Relaxed structures from a DFT study of interstitial H in amorphous In-Ga-Zn oxide (In:Ga:Zn = 2:2:1)

They can include metastable forms and reference structures, such as a clean host or a free molecule. Learned potentials proposed many of the starting structures, and made any amorphous part.

A periodic cell (Ga28HIn28O98Zn14, charge +1), relaxed in r2SCAN:
169
Lattice="12.8972 0 0 0 12.8972 0 0 0 12.8972" pbc="T T T"
O 9.557 2.387 0.009
O 10.35 5.067 0.191
Zn 0.971 12.446 0.328
Ga 8.053 3.452 0.398
O 9.278 7.931 0.457
O 7.119 10.167 0.546
Ga 11.123 3.412 0.593
O 2.017 1.035 0.738
In 5.41 1.287 0.789
O 11.735 10.548 0.801
O 4.768 12.072 0.894
Ga 10.571 6.72 1.023
Ga 10.109 11.421 1.021
O 0.225 5.029 1.093
H 12.887 6.034 1.091
Ga 4.369 4.454 1.215
O 12.269 7.416 1.338
O 1.951 8.721 1.414
Ga 8.224 9 1.508
In 3.185 10.75 1.492
O 7.176 0.586 1.592
O 4.233 2.729 1.75
O 6 5.314 1.679
O 2.972 5.538 1.734
Zn 0.086 9.41 1.732
Zn 6.643 11.674 1.729
O 10.154 0.088 1.992
O 4.547 9.206 2.011
O 1.283 11.307 2.046
O 8.294 3.562 2.228
O 9.329 10.289 2.24
Zn 2.615 1.768 2.412
O 11.162 3.277 2.405
Ga 1.443 4.817 2.486
In 8.71 1.551 2.567
In 3.072 7.492 2.75
O 10.501 6.274 2.882
O 7.234 8.416 2.928
O 1.388 3.13 3.043
Zn 9.746 4.521 3.237
O 12.745 0.574 3.304
Ga 12.097 7.137 3.326
O 12.151 9.066 3.445
Ga 5.81 9.506 3.367
Ga 6.157 5.655 3.45
O 0.943 6.265 3.513
Ga 11.043 0.02 3.602
O 6.339 11.26 3.596
Ga 1.255 12.35 3.6
O 2.932 0.203 3.693
Zn 10.307 9.815 3.836
O 4.571 6.557 3.867
In 12.448 2.632 3.978
O 7.377 1.333 4.338
O 10.316 1.583 4.305
O 2.457 8.705 4.312
O 5.798 4.154 4.541
O 7.494 6.215 4.506
O 10.53 11.566 4.669
Ga 5.963 2.385 4.997
O 9.735 8.409 4.961
Zn 7.425 12.186 5.002
O 5.606 8.918 5.12
In 0.517 9.29 5.09
O 0.929 11.334 5.068
O 9.105 4.098 5.167
O 11.944 4.406 5.211
In 7.719 8.192 5.175
O 2.454 4.493 5.411
O 12.481 7.34 5.365
In 0.713 5.577 5.615
In 3.915 12.725 5.562
O 4.312 1.916 5.67
In 4.058 5.681 5.692
In 8.909 2.049 5.786
O 0.587 2.136 5.755
Ga 3.427 8.979 5.857
Zn 2.42 2.615 6.045
O 4.003 10.694 6.074
In 7.293 4.96 6.187
O 7.776 10.258 6.152
Ga 10.51 4.506 6.337
Ga 5.861 10.407 6.375
O 5.943 12.366 6.371
O 8.703 0.127 6.559
In 10.907 7.978 6.579
O 6.89 2.622 6.68
O 11.872 9.999 6.719
In 10.517 11.867 6.715
O 3.84 7.47 6.829
O 1.727 9.275 6.866
O 2.498 0.061 7.119
O 7.459 7.114 7.109
In 0.94 11.576 7.121
Zn 12.32 1.997 7.24
O 5.387 5.13 7.165
O 10.329 2.866 7.338
O 10.441 6.046 7.288
O 12.178 0.045 7.596
O 1.356 6.046 7.576
Zn 5.593 7.437 7.776
In 5.119 3.211 7.927
In 7.127 0.391 7.989
O 8.29 4.709 8.031
Ga 1.562 7.846 8.042
O 5.942 9.482 8.019
O 2.988 2.938 8.077
Ga 8.858 6.554 8.291
O 9.672 8.371 8.267
In 8.198 9.947 8.31
O 9.94 11.151 8.542
O 12.702 8.039 8.745
O 5.313 1.217 8.788
Ga 9.114 3.281 8.808
In 3.253 0.754 8.907
O 0.054 2.786 8.894
In 1.591 4.361 8.862
In 11.535 9.828 8.865
O 0.497 11.094 9.155
O 7.127 11.595 9.23
O 8.111 1.858 9.379
O 2.602 8.505 9.443
Zn 5.312 10.686 9.369
O 5.475 7.33 9.738
In 12.716 0.261 9.82
O 3.69 11.666 9.793
O 3.161 5.639 9.867
O 5.443 3.652 9.963
O 8.376 6.526 10.115
O 10.093 4.057 10.204
O 0.037 4.971 10.232
O 1.757 0.845 10.284
O 11.028 1.413 10.254
Ga 11.801 3.233 10.321
Ga 3.735 7.35 10.345
In 2.084 10.394 10.368
O 8.023 9.259 10.516
In 12.59 7.096 10.568
Ga 7.023 7.689 10.62
In 6.274 1.881 10.711
O 11.073 9.588 10.842
Ga 4.097 4.418 10.873
Ga 9.52 5.466 11.337
O 10.728 6.888 11.323
In 9.42 0.863 11.428
Zn 9.631 8.498 11.445
O 5.475 10.578 11.398
O 7.399 0.345 11.549
O 2.633 3.493 11.533
In 7.559 11.157 11.467
O 0.743 9.267 11.624
O 4.484 0.927 11.69
O 12.73 12.173 11.713
Ga 4.279 11.966 11.813
Zn 2.503 1.596 11.911
O 1.259 6.651 11.88
Ga 12.18 10.457 11.94
O 3.689 8.227 11.994
O 12.354 3.091 12.136
In 0.995 4.588 12.113
O 9.53 11.747 12.208
O 7.915 5.002 12.275
O 2.66 11.17 12.327
O 4.73 5.183 12.408
O 6.544 7.593 12.405
Ga 1.935 8.163 12.58
O 6.46 2.794 12.662
Ga 6.409 5.854 12.84
Zn 5.365 9.12 12.837

A periodic cell (Ga28HIn28O98Zn14, charge +1), relaxed in HSE06:
169
Lattice="12.8972 0 0 0 12.8972 0 0 0 12.8972" pbc="T T T"
O 10.383 5.085 0.174
Ga 8.079 3.426 0.383
Zn 0.961 12.443 0.351
O 9.286 7.928 0.452
O 7.13 10.169 0.542
Ga 11.141 3.427 0.593
O 2.012 1.035 0.729
In 5.407 1.302 0.772
O 11.767 10.574 0.801
O 4.753 12.081 0.899
Ga 10.555 6.714 1.05
Ga 10.127 11.413 1.036
O 0.262 5.044 1.075
H 12.895 6.03 1.086
Ga 4.366 4.467 1.227
O 12.25 7.408 1.355
O 1.953 8.709 1.408
Ga 8.232 9.001 1.501
In 3.183 10.75 1.48
O 7.152 0.59 1.58
O 4.239 2.733 1.729
O 6.004 5.312 1.69
Zn 0.074 9.383 1.734
Zn 6.614 11.676 1.722
O 2.983 5.557 1.766
O 10.124 0.078 2.01
O 4.537 9.221 2.031
O 1.304 11.31 2.06
O 8.332 3.523 2.206
O 9.359 10.263 2.232
Zn 2.617 1.768 2.401
O 11.224 3.307 2.404
Ga 1.444 4.831 2.49
In 8.662 1.521 2.596
In 3.098 7.519 2.747
O 10.487 6.268 2.897
O 7.24 8.407 2.907
O 1.411 3.147 3.052
Zn 9.767 4.488 3.243
O 12.733 0.573 3.326
Ga 12.084 7.129 3.335
Ga 5.83 9.5 3.366
Ga 6.146 5.657 3.459
O 0.892 6.235 3.534
O 12.151 9.055 3.458
Ga 11.025 0.046 3.61
O 6.366 11.246 3.588
Ga 1.246 12.345 3.615
O 2.91 0.21 3.716
O 4.565 6.559 3.872
Zn 10.313 9.833 3.855
In 12.48 2.641 3.977
O 7.35 1.331 4.35
O 10.266 1.599 4.28
O 2.428 8.655 4.332
O 5.786 4.149 4.525
O 7.473 6.212 4.522
O 10.546 11.588 4.688
Ga 5.944 2.393 5.003
O 9.717 8.425 4.97
Zn 7.411 12.184 5.018
O 5.656 8.908 5.112
In 0.504 9.281 5.102
O 0.924 11.317 5.077
O 9.098 4.098 5.171
In 7.717 8.18 5.176
O 11.95 4.385 5.252
O 2.441 4.53 5.445
O 12.463 7.346 5.385
In 0.692 5.59 5.628
In 3.904 12.719 5.565
O 4.298 1.9 5.655
O 0.594 2.124 5.749
In 4.054 5.696 5.694
In 8.89 2.058 5.786
Ga 3.393 8.979 5.866
Zn 2.426 2.64 6.025
O 4.018 10.676 5.989
In 7.278 4.956 6.188
O 7.778 10.269 6.165
Ga 10.494 4.508 6.344
Ga 5.863 10.397 6.36
O 5.927 12.358 6.379
O 8.7 0.145 6.566
In 10.883 7.986 6.576
O 6.873 2.641 6.668
O 11.865 9.991 6.731
In 10.507 11.877 6.724
O 3.857 7.478 6.815
O 1.719 9.271 6.873
O 2.513 0.008 7.136
O 5.374 5.106 7.145
O 7.45 7.115 7.107
In 0.917 11.583 7.118
Zn 12.324 1.999 7.237
O 10.313 2.865 7.33
O 10.428 6.058 7.278
O 12.172 0.044 7.6
O 1.342 6.061 7.587
Zn 5.596 7.472 7.774
In 5.117 3.212 7.942
In 7.121 0.383 7.987
O 8.297 4.714 8.009
O 5.933 9.502 8.011
O 2.99 2.944 8.077
Ga 1.542 7.856 8.059
Ga 8.846 6.557 8.285
O 9.655 8.375 8.259
In 8.194 9.954 8.301
O 9.939 11.139 8.529
O 5.306 1.213 8.781
Ga 9.102 3.284 8.795
In 1.595 4.366 8.841
O 12.698 8.052 8.771
In 3.258 0.743 8.899
O 0.047 2.808 8.881
In 11.53 9.829 8.869
O 0.499 11.099 9.151
O 7.135 11.593 9.223
O 8.071 1.878 9.328
O 2.596 8.506 9.449
Zn 5.322 10.699 9.377
O 5.469 7.354 9.735
In 12.732 0.255 9.825
O 3.686 11.663 9.805
O 3.159 5.63 9.89
O 5.424 3.627 9.972
O 8.353 6.508 10.104
O 10.091 4.045 10.193
O 0.059 4.964 10.22
O 1.762 0.87 10.26
O 11.047 1.396 10.268
Ga 11.802 3.227 10.316
Ga 3.733 7.348 10.34
In 2.084 10.398 10.365
In 12.576 7.055 10.546
O 8.018 9.257 10.516
Ga 7.023 7.683 10.616
In 6.297 1.869 10.697
O 11.072 9.618 10.843
Ga 4.099 4.41 10.891
Ga 9.52 5.46 11.325
O 10.709 6.884 11.251
Zn 9.643 8.502 11.435
O 5.491 10.595 11.405
O 7.457 0.342 11.501
In 9.47 0.84 11.466
In 7.574 11.157 11.464
O 2.648 3.505 11.589
O 0.759 9.297 11.632
O 4.507 0.92 11.69
O 12.743 12.18 11.709
Ga 4.282 11.965 11.819
Zn 2.508 1.598 11.904
O 1.229 6.667 11.871
Ga 12.193 10.467 11.937
O 3.686 8.214 11.992
O 12.362 3.115 12.125
In 1.002 4.6 12.096
O 9.537 11.741 12.231
O 7.938 4.997 12.298
O 2.675 11.161 12.326
O 4.754 5.165 12.419
O 6.543 7.574 12.397
O 6.498 2.766 12.638
Ga 1.931 8.169 12.568
Zn 5.379 9.114 12.818
O 9.596 2.396 12.883
Ga 6.427 5.841 12.854

A periodic cell (Ga28HIn28O98Zn14, charge -1), relaxed in r2SCAN:
169
Lattice="12.8972 0 0 0 12.8972 0 0 0 12.8972" pbc="T T T"
Zn 5.3 9.242 0.009
O 9.493 2.393 0.099
O 10.265 4.962 0.231
Zn 0.932 12.351 0.327
Ga 8.092 3.649 0.368
O 9.245 7.926 0.427
O 7.157 10.276 0.533
In 5.559 1.416 0.737
Ga 11.275 3.44 0.732
O 2.02 0.906 0.759
Ga 4.082 4.386 0.819
O 11.681 10.535 0.816
O 4.915 12.277 0.823
Ga 10.624 6.696 0.892
Ga 10.091 11.453 1.043
O 12.885 4.468 1.207
O 12.196 7.545 1.318
Ga 8.201 9.017 1.447
O 7.3 0.736 1.594
O 4.226 2.735 1.636
O 5.728 5.308 1.55
O 2.773 5.417 1.644
O 1.935 8.558 1.569
In 3.297 11.205 1.676
Zn 6.8 11.817 1.728
Zn 0.11 9.413 1.755
O 4.548 9.54 1.94
O 1.22 11.172 1.996
O 10.115 0.04 2.138
O 8.177 3.779 2.212
O 9.3 10.286 2.227
In 8.933 1.788 2.347
Zn 2.722 1.678 2.353
Ga 1.294 4.644 2.446
O 10.972 2.789 2.455
O 10.488 6.243 2.791
In 2.83 7.246 2.869
O 7.161 8.476 2.855
O 12.754 0.451 3.235
O 1.534 3.005 3.214
Ga 12.065 7.149 3.203
Ga 6.002 5.516 3.324
Ga 5.791 9.638 3.294
Zn 9.12 5.06 3.389
O 0.836 6.16 3.442
O 2.983 12.66 3.44
O 12.153 9.082 3.485
O 6.421 11.356 3.576
Ga 1.186 12.184 3.578
Ga 11.05 12.874 3.704
Zn 10.294 9.784 3.793
O 4.524 6.532 3.87
In 12.465 2.494 4.031
O 7.499 6.126 4.241
O 7.655 1.411 4.252
O 2.346 8.502 4.464
O 5.847 4.124 4.567
O 4.36 1.699 4.716
O 10.514 11.48 4.717
O 9.642 8.312 4.807
O 10.79 1.376 4.903
Ga 6.085 2.312 4.852
In 7.626 8.16 5.026
O 5.575 8.978 5.04
Zn 7.558 12.169 5.001
Zn 2.651 2.747 5.22
O 9.109 4.151 5.207
O 2.464 4.683 5.218
In 0.44 9.257 5.192
O 0.949 11.304 5.152
O 12.384 7.287 5.328
O 12.067 4.21 5.407
In 3.951 12.714 5.478
O 0.936 1.956 5.601
In 0.676 5.614 5.595
In 9.005 2.035 5.79
In 4.037 5.79 5.777
Ga 3.401 9.002 5.874
In 7.267 4.957 6.131
O 7.779 10.245 6.107
O 3.986 10.709 6.062
Ga 5.877 10.424 6.345
O 5.963 12.383 6.301
Ga 10.55 4.457 6.391
In 10.76 7.959 6.467
O 8.72 0.098 6.582
O 6.824 2.532 6.623
H 3.781 2.994 6.695
O 11.809 9.866 6.692
In 10.633 11.973 6.725
O 3.857 7.56 6.908
O 1.73 9.322 6.949
O 7.466 7.112 6.95
O 2.691 0.113 7.198
Zn 12.84 1.892 7.166
O 5.427 5.285 7.179
In 1.208 11.555 7.212
O 10.396 6.04 7.278
O 10.166 2.916 7.401
O 1.443 6.09 7.518
O 12.375 0.018 7.616
Zn 5.642 7.454 7.809
In 7.088 0.476 7.929
In 5.041 3.324 7.963
O 5.96 9.525 8.002
O 8.136 4.785 8.077
Ga 1.649 7.865 8.127
O 9.625 8.391 8.209
Ga 8.805 6.582 8.256
In 8.242 10.046 8.271
O 10.062 11.166 8.532
O 12.865 2.976 8.719
O 5.312 1.275 8.78
Ga 9.008 3.36 8.81
In 11.601 9.754 8.819
In 1.495 4.492 8.904
O 12.802 7.991 8.863
In 3.266 0.852 9.088
O 3.091 3.139 9.219
O 0.565 11.023 9.188
O 7.148 11.66 9.186
O 8.101 1.886 9.402
Zn 5.319 10.737 9.36
O 2.687 8.535 9.511
O 5.51 7.388 9.767
O 3.671 11.697 9.819
In 12.662 0.149 9.857
O 5.594 3.81 9.933
O 3.073 5.724 9.907
O 8.459 6.663 10.123
O 11.011 1.386 10.205
O 10.046 4.075 10.204
Ga 11.763 3.217 10.268
O 0.003 4.99 10.331
O 1.638 0.899 10.35
Ga 3.784 7.334 10.453
O 8.047 9.337 10.508
In 2.134 10.363 10.504
In 6.279 1.974 10.663
Ga 3.959 4.277 10.678
In 12.635 7.155 10.73
Ga 7.039 7.771 10.671
O 11.13 9.466 10.811
Ga 9.518 5.478 11.346
In 9.375 0.955 11.435
Zn 9.615 8.474 11.432
O 5.481 10.638 11.386
O 10.778 6.852 11.522
In 7.561 11.217 11.465
O 7.345 0.398 11.561
O 4.433 1.028 11.585
O 0.777 9.218 11.746
O 12.715 12.063 11.711
Ga 4.312 12.059 11.81
Zn 2.456 1.655 11.967
O 1.256 6.594 12.03
Ga 12.155 10.357 11.979
O 12.289 3.002 12.058
O 2.778 3.6 12.097
O 3.675 8.27 12.054
O 7.872 5.176 12.25
O 4.668 5.29 12.156
O 9.534 11.834 12.225
In 0.902 4.552 12.25
O 6.501 7.691 12.441
O 2.733 11.231 12.405
O 6.521 2.922 12.585
Ga 1.968 8.093 12.74
Ga 6.273 5.916 12.783

A periodic cell (Ga28HIn28O98Zn14, charge -1), relaxed in HSE06:
169
Lattice="12.8972 0 0 0 12.8972 0 0 0 12.8972" pbc="T T T"
Zn 5.303 9.244 0.005
O 9.515 2.397 0.093
O 10.298 4.984 0.21
Zn 0.953 12.335 0.337
Ga 8.103 3.633 0.356
O 9.253 7.926 0.42
O 7.19 10.292 0.527
O 2.022 0.909 0.745
In 5.569 1.435 0.73
Ga 11.282 3.449 0.726
Ga 4.083 4.394 0.827
O 11.729 10.569 0.819
O 4.924 12.307 0.826
Ga 10.605 6.697 0.922
Ga 10.123 11.452 1.059
O 0.004 4.455 1.193
O 12.173 7.542 1.341
Ga 8.223 9.03 1.439
O 7.311 0.76 1.575
O 4.227 2.735 1.616
O 5.727 5.309 1.556
O 1.935 8.518 1.571
O 2.77 5.403 1.662
In 3.325 11.242 1.686
Zn 6.803 11.839 1.718
Zn 0.12 9.402 1.768
O 4.57 9.588 1.93
O 1.258 11.164 2.007
O 10.108 0.031 2.166
O 8.203 3.764 2.193
O 9.347 10.266 2.221
Zn 2.708 1.692 2.336
In 8.945 1.786 2.346
O 10.994 2.775 2.441
Ga 1.283 4.636 2.446
O 10.474 6.242 2.806
O 7.181 8.483 2.835
In 2.787 7.222 2.893
O 1.528 3.008 3.229
Ga 12.055 7.143 3.22
O 12.763 0.438 3.268
Ga 5.974 5.515 3.332
Ga 5.818 9.644 3.279
Zn 9.094 5.061 3.392
O 0.821 6.137 3.456
O 12.162 9.072 3.5
O 2.983 12.658 3.453
O 6.452 11.354 3.561
Ga 1.195 12.167 3.589
Ga 11.054 12.883 3.722
Zn 10.306 9.792 3.816
O 4.483 6.503 3.875
In 12.459 2.492 4.037
O 7.475 6.126 4.234
O 7.649 1.418 4.251
O 2.316 8.47 4.49
O 5.857 4.114 4.557
O 4.353 1.688 4.735
O 10.555 11.486 4.744
O 9.636 8.323 4.826
O 10.766 1.4 4.885
Ga 6.075 2.307 4.858
In 7.631 8.149 5.012
O 5.63 8.97 5.016
Zn 7.547 12.18 5.005
Zn 2.626 2.741 5.232
O 9.09 4.157 5.211
In 0.425 9.246 5.211
O 0.956 11.282 5.16
O 2.443 4.68 5.302
O 12.37 7.28 5.335
O 12.052 4.219 5.409
In 3.955 12.705 5.483
O 0.901 1.968 5.619
In 0.656 5.613 5.617
In 8.988 2.046 5.785
In 4.025 5.792 5.788
Ga 3.358 9.004 5.894
O 4.007 10.686 5.991
In 7.251 4.958 6.124
O 7.788 10.259 6.115
Ga 5.886 10.408 6.323
O 5.955 12.373 6.302
Ga 10.53 4.466 6.384
In 10.748 7.959 6.477
O 8.719 0.116 6.581
O 6.818 2.523 6.617
H 3.802 2.953 6.712
O 11.813 9.837 6.713
In 10.609 11.982 6.739
O 7.454 7.103 6.933
O 3.873 7.563 6.888
O 1.721 9.322 6.964
O 2.696 0.075 7.196
Zn 12.779 1.907 7.172
O 5.418 5.26 7.161
In 1.174 11.572 7.207
O 10.384 6.047 7.271
O 10.16 2.921 7.386
O 1.405 6.107 7.545
O 12.352 0.018 7.623
Zn 5.645 7.478 7.799
In 7.085 0.471 7.924
In 5.047 3.312 7.963
O 8.142 4.784 8.049
O 5.956 9.539 7.989
Ga 8.787 6.582 8.245
Ga 1.612 7.878 8.152
O 9.596 8.388 8.201
In 8.233 10.047 8.257
O 10.053 11.147 8.515
O 12.855 2.988 8.728
O 5.307 1.26 8.779
Ga 8.999 3.362 8.795
In 11.595 9.764 8.832
In 1.497 4.492 8.905
O 12.784 8.008 8.899
In 3.271 0.842 9.067
O 3.081 3.15 9.208
O 0.567 11.034 9.181
O 7.156 11.657 9.171
O 8.071 1.899 9.351
Zn 5.334 10.749 9.364
O 2.672 8.546 9.515
O 5.504 7.412 9.757
O 3.674 11.696 9.828
In 12.679 0.157 9.866
O 5.579 3.783 9.928
O 3.069 5.73 9.925
O 8.424 6.643 10.107
O 11.02 1.372 10.222
O 10.037 4.07 10.195
O 1.655 0.901 10.324
Ga 11.754 3.217 10.267
O 0.018 4.987 10.33
Ga 3.782 7.346 10.438
O 8.041 9.336 10.511
In 2.133 10.38 10.505
In 6.297 1.96 10.648
Ga 3.956 4.275 10.674
In 12.626 7.112 10.722
Ga 7.034 7.77 10.667
O 11.118 9.523 10.818
Ga 9.513 5.483 11.333
Zn 9.625 8.489 11.423
O 5.5 10.657 11.395
O 7.399 0.392 11.512
In 9.414 0.937 11.471
O 10.757 6.865 11.454
In 7.58 11.216 11.464
O 4.46 1.027 11.588
O 12.745 12.068 11.702
O 0.797 9.243 11.753
Ga 4.324 12.065 11.811
Zn 2.473 1.655 11.953
O 12.286 3.017 12.049
O 1.219 6.601 12.047
O 3.672 8.255 12.049
Ga 12.176 10.368 11.979
O 2.765 3.606 12.082
In 0.904 4.552 12.243
O 4.687 5.256 12.163
O 7.886 5.176 12.271
O 9.548 11.839 12.253
O 6.491 7.679 12.43
O 2.757 11.234 12.41
O 6.551 2.899 12.559
Ga 1.968 8.094 12.733
Ga 6.279 5.909 12.789

A periodic cell (Ga28HIn28O98Zn14, charge -1), relaxed in r2SCAN:
169
Lattice="12.8972 0 0 0 12.8972 0 0 0 12.8972" pbc="T T T"
O 9.5 2.35 0.072
O 10.316 5.01 0.168
Ga 8.072 3.548 0.352
O 9.296 7.913 0.414
Zn 0.944 12.442 0.356
O 7.173 10.196 0.539
Ga 11.26 3.461 0.694
O 1.947 1.062 0.776
In 5.446 1.327 0.761
O 11.821 10.675 0.805
Ga 10.669 6.702 0.921
O 4.788 12.099 0.885
Ga 4.264 4.466 1.125
O 12.884 4.534 1.113
Ga 10.158 11.469 1.056
O 12.24 7.567 1.316
O 1.987 8.7 1.448
Ga 8.281 9.003 1.474
In 3.209 10.689 1.463
O 7.203 0.631 1.57
O 2.8 5.481 1.567
O 4.205 2.736 1.684
O 5.838 5.393 1.686
Zn 0.077 9.41 1.736
Zn 6.679 11.717 1.7
O 4.626 9.236 1.936
O 1.339 11.291 2.047
O 10.182 0.084 2.128
O 8.231 3.678 2.185
O 9.403 10.27 2.209
In 8.826 1.675 2.326
Zn 2.591 1.82 2.424
Ga 1.268 4.768 2.358
O 10.899 2.952 2.454
O 10.539 6.236 2.777
In 2.898 7.333 2.829
O 7.279 8.482 2.911
O 1.482 3.202 3.244
O 12.836 0.566 3.294
Zn 9.724 4.555 3.275
Ga 12.114 7.12 3.253
Ga 5.843 9.562 3.302
O 0.956 6.285 3.381
Ga 5.972 5.548 3.505
O 12.191 9.064 3.484
O 6.368 11.312 3.572
Ga 1.321 12.314 3.6
Ga 11.132 0.034 3.706
O 2.965 0.235 3.722
Zn 10.346 9.798 3.823
In 12.474 2.624 4.007
O 4.343 6.331 3.955
O 7.602 1.284 4.277
O 2.493 8.764 4.295
O 6.058 3.957 4.442
O 7.36 6.224 4.45
O 10.53 11.531 4.672
O 10.798 1.459 4.829
O 11.864 4.519 4.806
O 9.718 8.353 4.867
Ga 6.109 2.253 4.992
Zn 7.584 12.155 4.963
In 7.699 8.167 5.109
O 5.565 8.976 5.051
In 0.546 9.24 5.133
O 0.948 11.325 5.077
O 9.158 4.091 5.186
O 12.539 7.265 5.37
In 4.031 12.712 5.513
In 0.761 5.41 5.6
O 4.394 1.907 5.691
In 9.027 2.035 5.76
Ga 3.51 9.016 5.805
O 0.617 2.488 5.897
In 3.563 5.664 5.909
In 7.275 4.933 6.107
O 7.812 10.236 6.08
O 4.033 10.738 6.152
Zn 2.417 2.201 6.288
Ga 10.717 4.489 6.285
Ga 5.918 10.428 6.342
O 6.037 12.377 6.296
In 10.891 7.951 6.481
O 8.774 0.108 6.576
O 6.959 2.483 6.7
O 11.889 9.933 6.691
In 10.615 11.912 6.708
O 3.902 7.57 6.85
O 1.782 9.336 6.884
O 5.268 5.043 6.963
O 2.545 0.188 7.064
O 10.255 6.064 7.128
O 7.412 7.123 7.054
In 1.05 11.56 7.126
Zn 12.259 2.045 7.285
O 10.304 2.886 7.363
O 12.459 4.671 7.383
O 12.288 0.054 7.556
O 1.714 6.127 7.58
Zn 5.608 7.485 7.747
In 5.11 3.19 7.854
H 12.172 5.435 7.906
In 7.178 0.432 7.953
O 8.124 4.725 8.047
O 6.02 9.517 7.991
O 2.955 2.933 8.101
Ga 1.688 7.896 8.066
Ga 8.793 6.559 8.226
O 9.684 8.371 8.213
In 8.259 9.98 8.271
O 10.024 11.137 8.514
O 5.329 1.203 8.751
Ga 9.049 3.328 8.757
In 1.436 4.341 8.759
O 12.782 7.974 8.762
In 11.585 9.767 8.827
In 3.308 0.719 8.966
O 0.078 2.521 9.071
O 0.541 11.077 9.13
O 7.183 11.619 9.198
O 8.091 1.893 9.398
Zn 5.368 10.688 9.357
O 2.679 8.567 9.488
O 5.504 7.356 9.719
In 12.752 0.311 9.807
O 3.735 11.637 9.766
O 5.362 3.63 9.907
O 3.124 5.671 9.899
O 8.428 6.571 10.084
O 10.936 1.318 10.217
O 10.059 4.056 10.167
O 0.002 4.92 10.23
O 1.838 0.729 10.348
Ga 11.715 3.128 10.328
Ga 3.768 7.344 10.37
In 2.094 10.414 10.408
O 8.055 9.273 10.5
In 12.651 7.079 10.611
Ga 7.05 7.699 10.615
In 6.267 1.907 10.68
Ga 4.029 4.407 10.839
O 11.099 9.588 10.823
Ga 9.53 5.469 11.316
In 9.361 0.887 11.441
O 10.775 6.869 11.365
Zn 9.659 8.488 11.425
O 5.5 10.566 11.395
O 7.348 0.326 11.535
In 7.589 11.149 11.469
O 2.631 3.487 11.635
O 4.49 0.933 11.672
O 0.765 9.221 11.655
O 12.806 12.139 11.662
Ga 4.325 11.969 11.827
Ga 12.208 10.444 11.933
Zn 2.51 1.586 11.952
O 1.227 6.567 11.97
O 3.688 8.184 12.034
O 12.271 2.95 12.085
In 0.904 4.502 12.156
O 7.883 5.08 12.232
O 4.737 5.178 12.346
O 2.7 11.175 12.326
O 9.535 11.792 12.261
O 6.55 7.613 12.393
O 6.488 2.826 12.613
Ga 1.935 8.08 12.636
Ga 6.367 5.885 12.867
Zn 5.375 9.12 12.859
